Relaxed point defects in KAgSnTe2 (Pnma)

Each is one defect in a periodic cell, named by the atoms that it adds and removes. Nearby atoms may have rearranged, and its site needn't be the most stable one. Unless it was free, the lattice is the bulk crystal's, which may come from another functional.

One interstitial H atom (Ag16HK16Sn16Te32, charge +1), loosely relaxed in r2SCAN+rVV10:
81
Lattice="7.8773 -8.9848 0 7.8773 8.9848 0 0 0 17.5702" pbc="T T T"
Te 5.619 -3.343 0.591
Ag 8.553 -3.348 0.561
Te 5.686 1.122 0.576
Ag 8.589 1.12 0.557
Te 5.621 5.589 0.589
Ag 8.561 5.582 0.559
Ag 8.696 -7.864 0.697
Te 13.617 1.121 0.661
Sn 3.493 -1.401 1.96
Sn 3.497 3.648 1.959
Sn 11.285 -1.046 2.064
Sn 11.287 3.292 2.065
K 6.915 -5.517 3.051
K 6.93 -1.095 3.058
K 6.93 3.338 3.058
K 6.913 7.758 3.05
Te 9.627 -3.304 3.241
Te 9.628 5.548 3.243
Te 9.584 1.123 3.282
Te 1.665 1.121 3.438
H 7.955 -7.868 4.167
Te 5.699 -3.355 5.531
Te 5.666 1.121 5.533
Te 13.62 1.121 5.494
Te 5.702 5.595 5.532
K 3.034 -1.168 5.755
K 10.924 -1.116 5.755
K 3.035 3.411 5.753
K 10.924 3.355 5.757
Sn 7.414 -5.572 6.741
Sn 7.384 -1.099 6.728
Sn 7.387 3.338 6.727
Sn 7.416 7.814 6.74
Ag 4.696 -3.365 8.236
Te 9.666 -3.361 8.217
Ag 12.574 -3.375 8.237
Te 1.78 1.123 8.203
Ag 4.681 1.115 8.23
Te 9.696 1.123 8.194
Ag 12.616 1.122 8.226
Te 9.664 5.609 8.216
Te 6.142 -5.614 9.34
Ag 3.214 -1.121 9.346
Te 6.137 -1.121 9.349
Ag 11.113 -1.111 9.347
Te 14.023 -1.128 9.341
Ag 3.217 3.368 9.337
Te 6.135 3.361 9.347
Ag 11.109 3.363 9.34
Sn 8.427 -7.863 10.831
Sn 8.425 -3.364 10.84
Sn 8.443 1.119 10.813
Sn 8.428 5.604 10.837
K 4.907 -3.37 11.802
K 12.785 -3.374 11.802
K 4.903 1.121 11.806
K 12.801 1.121 11.845
Te 10.108 -5.617 12.042
Te 2.229 -1.127 12.045
Te 10.125 -1.126 12.043
Te 10.123 3.364 12.041
Te 6.146 -1.123 14.32
Te 6.144 3.364 14.32
Te 6.142 -5.597 14.381
Te 14.024 -1.146 14.382
K 8.84 -7.864 14.525
K 8.829 -3.362 14.512
K 8.843 1.121 14.522
K 8.83 5.603 14.515
Sn 4.434 -3.364 15.482
Sn 12.313 -3.378 15.482
Sn 4.475 1.12 15.505
Sn 12.337 1.12 15.598
Te 9.99 -5.6 17.023
Te 2.115 -1.144 17.024
Ag 7.12 -1.114 17.015
Te 10.033 -1.126 17.011
Ag 7.117 3.358 17.012
Te 10.035 3.363 17.012
Ag 7.131 -5.672 17.051
Ag 7.136 7.915 17.053

One interstitial H atom (Ag16HK16Sn16Te32, charge -1), loosely relaxed in r2SCAN+rVV10:
81
Lattice="7.8773 -8.9848 0 7.8773 8.9848 0 0 0 17.5702" pbc="T T T"
Ag 8.672 -3.264 0.506
Ag 8.685 0.999 0.512
Ag 8.623 -7.862 0.557
Te 5.709 -3.37 0.553
Te 5.71 1.116 0.558
Te 13.599 1.1 0.641
Te 5.724 5.622 0.645
Ag 8.629 5.601 0.571
Sn 3.44 -1.131 2.049
Sn 11.315 3.329 2.039
Sn 3.432 3.385 2.036
Sn 11.414 -1.139 2.096
K 6.957 -5.588 3.037
K 6.959 -1.133 3.005
K 6.97 3.323 3.04
K 7.039 7.852 3.106
Te 9.649 -3.365 3.227
Te 9.655 1.095 3.233
Te 1.758 1.132 3.261
Te 9.641 5.589 3.263
H 12.397 -1.153 3.706
Te 5.663 -3.367 5.532
Te 5.665 1.109 5.528
Te 13.586 1.171 5.59
Te 5.713 5.55 5.59
K 2.986 -1.128 5.749
K 2.982 3.375 5.744
K 10.86 3.353 5.747
K 10.89 -1.137 5.777
Sn 7.363 -5.617 6.745
Sn 7.355 -1.128 6.714
Sn 7.367 3.359 6.751
Sn 7.357 7.855 6.756
Ag 4.681 -3.376 8.233
Te 9.673 -3.367 8.234
Te 1.773 1.122 8.223
Ag 4.687 1.124 8.224
Te 9.673 1.108 8.236
Te 9.647 5.613 8.229
Ag 12.569 -3.375 8.267
Ag 12.571 1.113 8.269
Ag 3.217 3.364 9.347
Ag 11.094 3.366 9.345
Te 6.128 -5.605 9.381
Ag 3.217 -1.119 9.35
Te 6.125 -1.128 9.351
Ag 11.102 -1.128 9.385
Te 14.015 -1.13 9.388
Te 6.129 3.351 9.388
Sn 8.399 -7.864 10.849
Sn 8.413 -3.361 10.839
Sn 8.412 1.107 10.84
Sn 8.397 5.61 10.854
K 4.892 -3.383 11.82
K 4.892 1.13 11.822
K 12.773 -3.378 11.881
K 12.774 1.125 11.877
Te 10.092 -5.624 12.043
Te 2.201 -1.129 12.04
Te 10.092 3.369 12.042
Te 10.106 -1.129 12.054
Te 6.05 -1.129 14.23
Te 6.099 -5.641 14.345
Te 14.015 -1.128 14.346
Te 6.105 3.381 14.349
K 8.711 -3.403 14.443
K 8.712 1.147 14.446
K 8.818 -7.86 14.544
K 8.816 5.602 14.545
Sn 4.442 -3.405 15.5
Sn 4.444 1.148 15.506
Sn 12.243 -3.276 15.627
Sn 12.236 1.016 15.625
Te 9.925 -1.132 16.603
Ag 7.067 -1.124 16.936
Ag 7.145 -5.62 17.034
Te 10.044 -5.606 16.99
Te 2.168 -1.13 17.014
Te 10.047 3.345 16.994
Ag 7.154 3.364 17.039
Ag 7.135 7.852 17.035

One interstitial H atom (Ag16HK16Sn16Te32, atomic moments summing to 0.6 μB), relaxed in r2SCAN+rVV10:
81
Lattice="7.8773 -8.9848 0 7.8773 8.9848 0 0 0 17.5702" pbc="T T T"
Ag 8.589 -3.329 0.52
Ag 8.595 1.067 0.517
Ag 8.612 -7.867 0.576
Te 5.681 -3.381 0.583
Te 5.683 1.124 0.581
Ag 8.616 5.6 0.59
Te 13.565 1.065 0.66
Te 5.688 5.657 0.659
Sn 3.432 -1.13 2.042
Sn 3.464 3.367 2.006
Sn 11.343 3.352 2.007
Sn 11.382 -1.135 2.062
K 6.94 -1.13 3.031
K 6.984 -5.589 3.058
K 6.983 3.329 3.06
K 7.078 7.854 3.116
Te 9.694 -3.318 3.179
Te 9.697 1.054 3.18
Te 1.776 1.145 3.257
Te 9.656 5.576 3.264
H 12.429 -1.141 3.551
Te 5.679 -3.376 5.53
Te 5.679 1.117 5.526
Te 13.585 1.145 5.562
Te 5.706 5.58 5.562
K 2.999 -1.129 5.75
K 10.873 3.342 5.74
K 2.993 3.384 5.739
K 10.908 -1.131 5.757
Sn 7.361 -1.129 6.729
Sn 7.364 -5.625 6.757
Sn 7.363 3.368 6.76
Sn 7.368 7.854 6.769
Ag 4.688 -3.379 8.233
Te 9.666 -3.365 8.221
Te 1.779 1.121 8.214
Ag 4.694 1.124 8.225
Te 9.667 1.11 8.22
Te 9.654 5.612 8.218
Ag 12.569 -3.372 8.253
Ag 12.573 1.112 8.251
Ag 3.215 -1.121 9.346
Ag 3.21 3.368 9.341
Ag 11.089 3.362 9.341
Te 6.124 -5.615 9.381
Te 6.123 -1.129 9.358
Ag 11.092 -1.125 9.373
Te 14.005 -1.129 9.386
Te 6.123 3.359 9.384
Sn 8.409 -7.865 10.837
Sn 8.411 -3.368 10.833
Sn 8.412 1.113 10.832
Sn 8.408 5.612 10.841
K 4.893 -3.384 11.823
K 4.893 1.129 11.825
K 12.772 -3.375 11.854
K 12.772 1.12 11.852
Te 10.093 -5.623 12.044
Te 2.215 -1.128 12.043
Te 10.094 3.367 12.043
Te 10.097 -1.129 12.059
Te 6.08 -1.131 14.284
Te 6.103 -5.651 14.364
Te 14 -1.13 14.352
Te 6.103 3.389 14.365
K 8.81 -7.871 14.526
K 8.751 -3.399 14.481
K 8.751 1.14 14.484
K 8.81 5.609 14.527
Sn 4.429 -3.401 15.521
Sn 4.429 1.139 15.522
Sn 12.282 -3.321 15.597
Sn 12.282 1.06 15.597
Te 9.943 -1.132 16.832
Ag 7.106 -5.639 17.046
Te 10.01 -5.624 16.988
Te 2.157 -1.133 17.002
Ag 7.06 -1.128 16.959
Ag 7.112 3.382 17.046
Te 10.014 3.361 16.989
Ag 7.147 7.852 17.033
